Relaxed crystal structures

La2CoFeO6 (R-3), relaxed in r2SCAN:
{"group": "R-3", "cell": {"a": 5.488, "c": 13.197}, "sites": [["La", "6c", 0, 0, 0.2508], ["Fe", "3a", 0, 0, 0], ["Co", "3b", 0, 0, 0.5], ["O", "18f", 0.2249, -0.1145, 0.0843]]}

La2FeReN6 (Fm-3m), relaxed in r2SCAN:
{"group": "Fm-3m", "cell": {"a": 7.758}, "sites": [["La", "8c", 0.25, 0.25, 0.25], ["Fe", "4a", 0, 0, 0], ["Re", "4b", 0.5, 0.5, 0.5], ["N", "24e", 0.2476, 0, 0]]}

La2FeReN5 (P4/mmm), relaxed in r2SCAN:
{"group": "P4/mmm", "cell": {"a": 5.498, "c": 3.827}, "sites": [["La", "2e", 0, 0.5, 0.5], ["Re", "1a", 0, 0, 0], ["Fe", "1c", 0.5, 0.5, 0], ["N", "4j", 0.2593, 0.2593, 0], ["N", "1b", 0, 0, 0.5]]}

La2Fe2N5 (P4/mmm), relaxed in r2SCAN:
{"group": "P4/mmm", "cell": {"a": 5.437, "c": 3.77}, "sites": [["La", "2e", 0, 0.5, 0.5], ["Fe", "1a", 0, 0, 0], ["Fe", "1c", 0.5, 0.5, 0], ["N", "4j", 0.2586, 0.2586, 0], ["N", "1b", 0, 0, 0.5]]}

La2FeOsN5 (P4/mmm), relaxed in r2SCAN:
{"group": "P4/mmm", "cell": {"a": 5.505, "c": 3.788}, "sites": [["La", "2e", 0, 0.5, 0.5], ["Os", "1a", 0, 0, 0], ["Fe", "1c", 0.5, 0.5, 0], ["N", "4j", 0.2605, 0.2605, 0], ["N", "1b", 0, 0, 0.5]]}

La2FeWN5 (P4/mmm), relaxed in r2SCAN:
{"group": "P4/mmm", "cell": {"a": 5.535, "c": 3.865}, "sites": [["La", "2e", 0, 0.5, 0.5], ["Fe", "1a", 0, 0, 0], ["W", "1c", 0.5, 0.5, 0], ["N", "1d", 0.5, 0.5, 0.5], ["N", "4j", 0.2404, 0.2404, 0]]}

La2FeCrO6 (P21/c), relaxed in r2SCAN:
{"group": "P2_1/n", "cell": {"a": 5.529, "b": 5.533, "c": 7.81, "beta": 90.03}, "sites": [["La", "4e", 0.9941, 0.0291, 0.2501], ["Fe", "2c", 0, 0.5, 0], ["Cr", "2b", 0.5, 0, 0], ["O", "4e", 0.0722, 0.4875, 0.2527], ["O", "4e", 0.7151, 0.2796, 0.0384], ["O", "4e", 0.2211, 0.2155, 0.9616]]}

La2FeReN5 (P4/mcc), relaxed in r2SCAN:
{"group": "P4/mcc", "cell": {"a": 5.495, "c": 7.668}, "sites": [["La", "4f", 0, 0.5, 0.25], ["Fe", "2b", 0, 0, 0], ["Re", "2d", 0.5, 0.5, 0], ["N", "2c", 0.5, 0.5, 0.25], ["N", "8m", 0.2229, 0.2585, 0]]}
